Relaxed structures from a DFT study of BiPh3 adsorbed on α-cristobalite SiO2(101) with 4.9 single silanols per nm²

They can include metastable forms and reference structures, such as a clean host or a free molecule. Learned potentials proposed many of the starting structures, and made any amorphous part.

A slab (BiC18H31O64Si32), relaxed in r2SCAN+rVV10 with the first 40 atoms held:
146
Lattice="12.8567 0 0 -2.0524 12.6918 0 0 0 32" pbc="T T F"
H 7.08 2.814 5
H 3.353 5.987 5
H -0.375 9.16 5
H 8.755 12.333 5
H 1.73 0.184 5.474
H 10.859 3.357 5.474
H 7.132 6.53 5.474
H 3.405 9.703 5.474
O 5.86 1.102 6.332
O 2.133 4.275 6.332
O 11.262 7.448 6.332
O 7.535 10.621 6.332
Si 6.589 2.542 6.355
Si 2.862 5.715 6.355
Si -0.866 8.888 6.355
Si 8.264 12.061 6.355
Si 2.254 0.294 6.843
O 9.267 0.518 6.773
Si 11.383 3.467 6.843
O 5.539 3.691 6.773
Si 7.656 6.64 6.843
O 1.812 6.864 6.773
Si 3.929 9.813 6.843
O 10.941 10.037 6.773
O 0 2.816 6.898
O 9.129 5.989 6.898
O 5.402 9.162 6.898
O 1.675 12.335 6.898
Si 5.232 0.017 7.345
O 2.383 1.84 7.29
Si 1.505 3.19 7.345
O 11.512 5.013 7.29
Si 10.634 6.363 7.345
O 7.785 8.186 7.29
Si 6.907 9.536 7.345
O 4.058 11.358 7.29
O 7.806 2.577 7.414
O 4.078 5.75 7.414
O 0.351 8.923 7.414
O 9.48 12.096 7.414
Si 9.104 1.721 7.849
Si 5.373 4.889 7.849
O 10.409 2.672 7.866
O 6.679 5.843 7.866
Si 1.652 8.065 7.852
O 2.953 9.022 7.863
Si 10.781 11.237 7.852
O -0.775 12.195 7.864
O 5.261 0.669 8.816
O 1.514 3.833 8.826
O 10.683 6.988 8.829
O 6.908 10.164 8.838
O 5.144 4.288 9.33
O 1.473 7.493 9.35
O 10.601 10.655 9.35
O 8.894 1.16 9.35
O 9.218 5.321 10.229
O 1.782 11.663 10.217
Si 4.596 0.399 10.253
O 0.119 2.159 10.273
Si 0.881 3.591 10.289
Si 10.025 6.726 10.273
O 5.524 8.474 10.29
Si 6.283 9.903 10.302
O 3.558 1.582 10.602
O 9.005 7.939 10.59
O -0.146 4.78 10.655
O 5.261 11.093 10.692
Si 9.399 1.355 10.874
Si 5.667 4.462 10.85
Si 1.969 7.693 10.88
Si 11.096 10.851 10.88
O 7.141 3.822 11.005
O 10.874 0.733 11.059
O 3.432 7.054 11.106
O -0.283 10.254 11.117
O 5.807 6.021 11.236
O 9.517 2.908 11.304
Si 8.656 4.277 11.332
O 2.105 9.259 11.26
O -1.664 12.415 11.269
O 5.766 0.428 11.366
Si 12.413 1.103 11.366
O 2.065 3.607 11.389
O 11.166 6.731 11.414
Si 4.979 7.401 11.385
O 7.471 9.925 11.405
Si 1.265 10.63 11.362
Si 8.792 9.053 11.743
O 8.369 0.553 11.835
Si 3.355 2.707 11.753
O 4.653 3.673 11.835
Si -0.338 5.919 11.803
O 0.91 6.941 11.832
O 10.063 10.05 11.835
Si 5.023 12.27 11.781
O 8.826 5.062 12.747
O 1.475 11.335 12.821
O 12.53 1.729 12.863
O 5.173 8.001 12.883
H 0.561 1.866 13.22
O 3.009 1.985 13.169
H 6.086 8.073 13.185
O 8.478 8.313 13.162
H 2.375 11.288 13.178
O 4.618 11.699 13.244
H 3.295 1.071 13.283
O -0.444 5.282 13.284
H 8.831 7.42 13.263
H 11.753 4.601 13.44
H 8.678 4.573 13.571
H 5.21 11.167 13.793
H -1.382 11.816 14.22
Bi 8.381 12.384 14.378
H 7.665 1.366 14.526
H 6.986 9.567 14.609
C 8.386 2.095 14.883
C 9.74 1.77 14.965
H 6.87 3.578 15.245
C 7.929 3.348 15.291
C -1.489 12.049 15.276
C 10.638 2.733 15.425
C 6.447 10.102 15.386
H 11.695 2.499 15.496
C 6.823 11.408 15.717
H 0.605 11.769 15.661
C 10.19 3.992 15.821
C 8.832 4.297 15.77
H 5.107 8.462 15.765
C 10.118 12.363 15.81
H 8.479 5.267 16.099
C 5.401 9.465 16.053
C -0.359 12.023 16.089
H 10.899 4.728 16.182
C 6.142 12.057 16.748
H 8.455 0.382 17.021
C 4.729 10.127 17.072
C 10.009 12.648 17.169
C 5.108 11.418 17.425
C -0.475 12.314 17.443
H 11.095 0.195 17.603
H 3.912 9.64 17.592
C -1.719 12.625 17.983
H 0.402 12.296 18.079
H 4.589 11.935 18.225
H 0.241 0.157 19.039

A slab (BiC18H31O64Si32), relaxed in r2SCAN+rVV10 with the first 40 atoms held:
146
Lattice="12.8567 0 0 -2.0524 12.6918 0 0 0 32" pbc="T T F"
H 7.08 2.814 5
H 3.353 5.987 5
H -0.375 9.16 5
H 8.755 12.333 5
H 1.73 0.184 5.474
H 10.859 3.357 5.474
H 7.132 6.53 5.474
H 3.405 9.703 5.474
O 5.86 1.102 6.332
O 2.133 4.275 6.332
O 11.262 7.448 6.332
O 7.535 10.621 6.332
Si 6.589 2.542 6.355
Si 2.862 5.715 6.355
Si -0.866 8.888 6.355
Si 8.264 12.061 6.355
Si 2.254 0.294 6.843
O 9.267 0.518 6.773
Si 11.383 3.467 6.843
O 5.539 3.691 6.773
Si 7.656 6.64 6.843
O 1.812 6.864 6.773
Si 3.929 9.813 6.843
O 10.941 10.037 6.773
O 0 2.816 6.898
O 9.129 5.989 6.898
O 5.402 9.162 6.898
O 1.675 12.335 6.898
Si 5.232 0.017 7.345
O 2.383 1.84 7.29
Si 1.505 3.19 7.345
O 11.512 5.013 7.29
Si 10.634 6.363 7.345
O 7.785 8.186 7.29
Si 6.907 9.536 7.345
O 4.058 11.358 7.29
O 7.806 2.577 7.414
O 4.078 5.75 7.414
O 0.351 8.923 7.414
O 9.48 12.096 7.414
Si 9.104 1.721 7.849
Si 5.373 4.889 7.848
O 10.409 2.672 7.866
O 6.679 5.843 7.865
Si 1.653 8.065 7.852
O 2.953 9.023 7.862
Si 10.782 11.237 7.851
O -0.776 12.196 7.864
O 5.258 0.672 8.815
O 1.514 3.842 8.822
O 10.683 6.989 8.828
O 6.907 10.167 8.836
O 5.147 4.286 9.329
O 1.481 7.484 9.348
O 10.611 10.651 9.349
O 8.893 1.16 9.35
O 9.209 5.338 10.238
O 1.776 11.684 10.232
Si 4.598 0.416 10.258
O 0.118 2.179 10.272
Si 0.881 3.61 10.286
Si 10.022 6.739 10.273
O 5.513 8.493 10.296
Si 6.281 9.917 10.303
O 3.567 1.605 10.608
O 9.01 7.96 10.585
O -0.142 4.803 10.65
O 5.266 11.114 10.691
Si 5.67 4.472 10.848
Si 9.403 1.363 10.871
Si 1.974 7.7 10.877
Si -1.755 10.861 10.878
O 7.142 3.828 11.01
O 10.879 0.744 11.053
O 3.435 7.061 11.121
O -0.28 10.266 11.136
O 5.816 6.035 11.215
O 2.112 9.27 11.233
O -1.658 12.429 11.249
O 9.522 2.919 11.291
Si 8.657 4.284 11.334
O 5.772 0.446 11.367
Si 12.418 1.115 11.358
O 2.067 3.63 11.382
O 11.162 6.745 11.415
Si 4.984 7.41 11.387
O 7.47 9.939 11.404
Si 1.271 10.638 11.368
Si 8.793 9.071 11.74
O 8.376 0.568 11.842
Si 3.355 2.732 11.756
O 4.654 3.697 11.84
Si -0.338 5.938 11.801
O 0.909 6.962 11.834
O 10.064 10.068 11.835
Si 5.029 12.288 11.782
O 8.831 5.056 12.755
O 1.497 11.315 12.836
O 12.538 1.734 12.858
O 5.198 7.996 12.888
H 0.569 1.859 13.221
O 2.997 2.022 13.175
H 6.116 8.045 13.181
O 8.476 8.331 13.158
H 2.406 11.287 13.17
O 4.621 11.716 13.245
H 3.316 1.127 13.328
O -0.446 5.3 13.282
H 8.868 7.458 13.285
H 11.717 4.654 13.447
H 8.665 4.572 13.577
H 5.215 11.186 13.795
H -1.333 11.768 14.18
Bi 8.465 12.449 14.38
H 6.976 9.683 14.506
H 7.7 1.315 14.583
C 8.396 2.08 14.913
C 9.765 1.817 14.963
C -1.392 12.103 15.213
C 7.893 3.317 15.318
H 6.824 3.499 15.291
C 6.494 10.186 15.34
H 11.699 2.644 15.432
C 10.63 2.826 15.388
H 0.708 11.806 15.538
H 5.101 8.579 15.668
C 6.937 11.452 15.736
C 10.135 4.065 15.789
C 8.763 4.308 15.768
C 10.244 12.5 15.762
C 5.45 9.547 16.009
C -0.23 12.126 15.979
H 10.818 4.836 16.127
H 8.375 5.265 16.099
C 6.328 12.058 16.835
C 12.254 0.225 17.091
C 4.85 10.166 17.099
H 8.691 0.354 17.158
C -0.281 12.548 17.301
H 11.315 0.538 17.537
C 5.299 11.415 17.517
H 4.036 9.678 17.62
C 0.558 0.251 17.857
H 0.622 12.568 17.9
H 4.837 11.898 18.371
H 0.516 0.578 18.89

A slab (BiC18H31O64Si32), relaxed in r2SCAN+rVV10 with the first 40 atoms held:
146
Lattice="12.8567 0 0 -2.0524 12.6918 0 0 0 32" pbc="T T F"
H 7.08 2.814 5
H 3.353 5.987 5
H -0.375 9.16 5
H 8.755 12.333 5
H 1.73 0.184 5.474
H 10.859 3.357 5.474
H 7.132 6.53 5.474
H 3.405 9.703 5.474
O 5.86 1.102 6.332
O 2.133 4.275 6.332
O 11.262 7.448 6.332
O 7.535 10.621 6.332
Si 6.589 2.542 6.355
Si 2.862 5.715 6.355
Si -0.866 8.888 6.355
Si 8.264 12.061 6.355
Si 2.254 0.294 6.843
O 9.267 0.518 6.773
Si 11.383 3.467 6.843
O 5.539 3.691 6.773
Si 7.656 6.64 6.843
O 1.812 6.864 6.773
Si 3.929 9.813 6.843
O 10.941 10.037 6.773
O 0 2.816 6.898
O 9.129 5.989 6.898
O 5.402 9.162 6.898
O 1.675 12.335 6.898
Si 5.232 0.017 7.345
O 2.383 1.84 7.29
Si 1.505 3.19 7.345
O 11.512 5.013 7.29
Si 10.634 6.363 7.345
O 7.785 8.186 7.29
Si 6.907 9.536 7.345
O 4.058 11.358 7.29
O 7.806 2.577 7.414
O 4.078 5.75 7.414
O 0.351 8.923 7.414
O 9.48 12.096 7.414
Si 9.104 1.721 7.85
Si 5.373 4.889 7.849
O 10.409 2.672 7.866
O 6.679 5.843 7.865
Si 1.652 8.065 7.852
O 2.953 9.022 7.863
Si 10.781 11.237 7.851
O -0.775 12.195 7.864
O 5.262 0.672 8.815
O 1.516 3.843 8.821
O 10.684 6.989 8.828
O 6.908 10.167 8.837
O 5.148 4.288 9.33
O 1.478 7.489 9.349
O 10.606 10.65 9.347
O 8.897 1.16 9.351
O 9.218 5.331 10.236
O 1.79 11.672 10.225
Si 4.606 0.407 10.258
O 0.129 2.169 10.265
Si 0.888 3.603 10.285
Si 10.029 6.733 10.275
O 5.528 8.485 10.298
Si 6.289 9.913 10.305
O 3.57 1.591 10.611
O 9.014 7.95 10.592
O -0.138 4.79 10.658
O 5.273 11.105 10.7
Si 5.675 4.466 10.849
Si 9.411 1.359 10.872
Si 1.978 7.696 10.877
Si -1.75 10.854 10.874
O 7.148 3.825 11.005
O 10.888 0.742 11.052
O 3.441 7.057 11.108
O -0.272 10.258 11.116
O 5.819 6.028 11.226
O 2.117 9.262 11.247
O -1.65 12.42 11.25
O 9.528 2.914 11.296
Si 8.663 4.279 11.333
O 5.78 0.438 11.367
Si 12.429 1.109 11.354
O 2.075 3.62 11.38
O 11.171 6.739 11.414
Si 4.988 7.405 11.388
O 7.482 9.937 11.403
Si 1.276 10.632 11.362
Si 8.801 9.065 11.744
O 8.385 0.563 11.844
Si 3.362 2.721 11.756
O 4.661 3.684 11.839
Si -0.331 5.93 11.805
O 0.919 6.95 11.834
O 10.075 10.059 11.836
Si 5.037 12.283 11.788
O 8.835 5.053 12.754
O 1.49 11.321 12.828
O 12.559 1.728 12.852
O 5.187 7.995 12.889
H 0.593 1.859 13.204
O 3.002 2.013 13.176
H 6.103 8.055 13.189
O 8.483 8.331 13.164
H 2.393 11.282 13.175
H 3.309 1.111 13.319
O -0.436 5.3 13.288
H 8.863 7.452 13.287
O 4.632 11.716 13.253
H 11.731 4.651 13.463
H 8.697 4.56 13.576
H 5.232 11.201 13.809
H -1.266 11.802 14.148
Bi 8.509 12.426 14.375
H 6.99 9.675 14.538
H 7.79 1.383 14.611
C 8.515 2.123 14.938
C 9.874 1.812 14.974
C -1.338 12.083 15.196
H 6.996 3.593 15.343
H 11.838 2.569 15.433
C 10.777 2.79 15.397
C 8.059 3.374 15.354
C 6.514 10.195 15.365
H 0.766 11.81 15.521
H 5.111 8.603 15.723
C 6.97 11.462 15.743
C 10.329 4.045 15.802
C 8.967 4.336 15.794
C 10.288 12.427 15.758
C 5.468 9.575 16.047
C -0.181 12.089 15.97
H 11.042 4.791 16.134
H 8.613 5.304 16.129
C 6.37 12.088 16.835
C 12.281 0.08 17.106
H 8.744 0.385 17.144
C 4.878 10.214 17.131
C -0.248 12.443 17.312
C 5.338 11.464 17.529
H 11.333 0.347 17.562
H 4.061 9.739 17.662
C 0.58 0.09 17.88
H 0.651 12.455 17.917
H 4.883 11.962 18.378
H 0.526 0.363 18.928

A slab (BiC18H31O64Si32), relaxed in r2SCAN+rVV10 with the first 40 atoms held:
146
Lattice="12.8567 0 0 -2.0524 12.6918 0 0 0 32" pbc="T T F"
H 7.08 2.814 5
H 3.353 5.987 5
H -0.375 9.16 5
H 8.755 12.333 5
H 1.73 0.184 5.474
H 10.859 3.357 5.474
H 7.132 6.53 5.474
H 3.405 9.703 5.474
O 5.86 1.102 6.332
O 2.133 4.275 6.332
O 11.262 7.448 6.332
O 7.535 10.621 6.332
Si 6.589 2.542 6.355
Si 2.862 5.715 6.355
Si -0.866 8.888 6.355
Si 8.264 12.061 6.355
Si 2.254 0.294 6.843
O 9.267 0.518 6.773
Si 11.383 3.467 6.843
O 5.539 3.691 6.773
Si 7.656 6.64 6.843
O 1.812 6.864 6.773
Si 3.929 9.813 6.843
O 10.941 10.037 6.773
O 0 2.816 6.898
O 9.129 5.989 6.898
O 5.402 9.162 6.898
O 1.675 12.335 6.898
Si 5.232 0.017 7.345
O 2.383 1.84 7.29
Si 1.505 3.19 7.345
O 11.512 5.013 7.29
Si 10.634 6.363 7.345
O 7.785 8.186 7.29
Si 6.907 9.536 7.345
O 4.058 11.358 7.29
O 7.806 2.577 7.414
O 4.078 5.75 7.414
O 0.351 8.923 7.414
O 9.48 12.096 7.414
Si 10.774 11.237 7.845
Si 9.106 1.719 7.853
O 10.408 2.675 7.863
Si 5.379 4.891 7.855
O 6.68 5.848 7.864
Si 1.651 8.068 7.856
O 2.954 9.02 7.863
O -0.775 12.188 7.866
O 5.277 0.64 8.832
O 1.501 3.81 8.839
O 10.661 7.018 8.813
O 6.932 10.184 8.819
O 10.523 10.64 9.322
O 8.919 1.15 9.352
O 5.192 4.324 9.359
O 1.472 7.525 9.372
O 9.227 5.314 10.207
Si 9.982 6.746 10.242
O 5.468 8.512 10.213
O 1.722 11.702 10.232
Si 4.608 0.4 10.276
O 0.084 2.165 10.325
Si 0.866 3.582 10.307
Si 6.253 9.932 10.254
O 3.61 1.631 10.588
O 8.929 7.925 10.573
O 5.236 11.133 10.596
O -0.131 4.805 10.662
Si 11.03 10.827 10.844
Si 9.392 1.351 10.889
Si 5.669 4.535 10.894
Si 1.928 7.75 10.911
O -0.357 10.183 11
O 10.857 0.722 11.129
O 7.148 3.944 11.139
O 3.401 7.149 11.182
O -1.686 12.385 11.229
O 9.518 2.916 11.273
O 5.764 6.103 11.271
O 2.018 9.312 11.323
Si 1.143 10.674 11.341
O 5.745 0.379 11.424
Si 12.403 1.076 11.408
O 2.051 3.601 11.411
Si 8.701 4.301 11.367
O 11.14 6.794 11.365
Si 4.961 7.496 11.373
O 7.41 9.928 11.384
Si 8.721 9.047 11.721
O 8.327 0.586 11.828
Si 3.372 2.729 11.753
Si -0.395 5.956 11.773
O 9.998 10.033 11.808
Si 5.039 12.237 11.775
O 4.629 3.746 11.852
O 0.879 6.955 11.859
O 1.258 11.492 12.74
O 8.939 5.023 12.812
O 5.234 8.201 12.823
O -0.264 1.649 12.914
H 6.155 8.197 13.127
O 8.394 8.317 13.143
H 3.355 1.05 13.223
H 0.646 1.739 13.224
O 3.063 1.97 13.161
H 9.838 4.963 13.166
O -0.809 5.337 13.212
H 4.874 10.531 13.187
O 4.898 11.495 13.208
H 8.703 7.408 13.251
H 0.981 11.063 13.564
H -0.157 4.902 13.777
H -0.819 8.396 14.125
H 2.764 5.129 14.38
H 10.188 9.988 14.412
C -0.642 9.327 14.658
Bi 2.393 8.255 14.752
C 11.164 10.228 14.812
H 1.704 3.018 15.034
C 1.898 5.156 15.037
C 0.622 9.61 15.186
C 1.291 3.953 15.399
C 1.398 6.374 15.502
C -1.485 11.437 15.469
H 10.557 12.144 15.568
H 4.506 10.414 15.721
C 0.814 10.82 15.86
C -0.232 11.732 15.993
C 0.169 3.964 16.223
C 0.282 6.371 16.338
H 1.784 11.058 16.286
H -0.315 3.033 16.493
H -0.065 12.669 16.513
C 4.334 9.861 16.641
C -0.331 5.173 16.695
H -0.127 7.308 16.703
C 3.441 8.789 16.673
H 11.652 5.185 17.336
C 5.017 10.244 17.792
H 5.706 11.08 17.758
H 2.561 7.259 17.91
C 3.247 8.099 17.868
C 3.934 8.479 19.016
C 4.818 9.552 18.98
H 3.779 7.935 19.941
H 5.353 9.844 19.876

The free adsorbate (BiC18H15), relaxed in r2SCAN+rVV10:
34
BiC18H15
Bi 0.048 -0.564 -1.911
C 1.773 -1.095 0.761
C 2.917 -1.137 1.553
C 4.151 -0.781 1.02
C 4.241 -0.385 -0.309
C 3.097 -0.347 -1.101
C 1.856 -0.697 -0.572
H 0.817 -1.372 1.191
H 2.843 -1.448 2.589
H 5.04 -0.814 1.638
H 5.2 -0.108 -0.731
H 3.185 -0.036 -2.138
C 0.293 2.245 -0.342
C -0.074 3.537 0.024
C -1.195 4.132 -0.54
C -1.95 3.435 -1.477
C -1.579 2.146 -1.847
C -0.459 1.54 -1.28
H 1.167 1.789 0.111
H 0.518 4.077 0.755
H -1.48 5.137 -0.253
H -2.825 3.895 -1.921
H -2.18 1.616 -2.581
C -1.519 -2.891 -0.451
C -2.345 -3.527 0.469
C -3.004 -2.783 1.441
C -2.833 -1.405 1.49
C -2.003 -0.769 0.571
C -1.339 -1.509 -0.405
H -1.012 -3.487 -1.204
H -2.475 -4.603 0.426
H -3.65 -3.277 2.157
H -3.346 -0.821 2.246
H -1.875 0.307 0.621
